Relaxed crystal structures

Pt7Cu5 (Pmm2), relaxed in r2SCAN:
{"group": "Pmm2", "cell": {"a": 2.731, "b": 8.131, "c": 7.479}, "sites": [["Pt", "1a", 0, 0, 0], ["Pt", "1a", 0, 0, 0.4677], ["Pt", "1d", 0.5, 0.5, 0.2153], ["Pt", "2g", 0, 0.3353, 0.4817], ["Pt", "2h", 0.5, 0.1755, 0.7419], ["Cu", "1d", 0.5, 0.5, 0.7451], ["Cu", "2g", 0, 0.3367, 0.9812], ["Cu", "2h", 0.5, 0.1717, 0.2289]]}

Ba3Pt2 (R-3), relaxed in r2SCAN:
{"group": "R-3", "cell": {"a": 9.611, "c": 19.084}, "sites": [["Ba", "3a", 0, 0, 0], ["Ba", "6c", 0, 0, 0.1957], ["Ba", "18f", 0.0708, 0.3975, 0.0751], ["Pt", "18f", 0.7349, 0.0474, 0.0939]]}

PtGaGe (Pnma), relaxed in r2SCAN:
{"group": "Pnma", "cell": {"a": 6.729, "b": 3.714, "c": 7.995}, "sites": [["Ge", "4c", 0.0602, 0.25, 0.6573], ["Ga", "4c", 0.134, 0.25, 0.0635], ["Pt", "4c", 0.7553, 0.25, 0.1353]]}

Pt2Cu3 (R-3m), relaxed in r2SCAN:
{"group": "R-3m", "cell": {"a": 2.694, "c": 31.649}, "sites": [["Pt", "6c", 0, 0, 0.4011], ["Cu", "3a", 0, 0, 0], ["Cu", "6c", 0, 0, 0.1973]]}
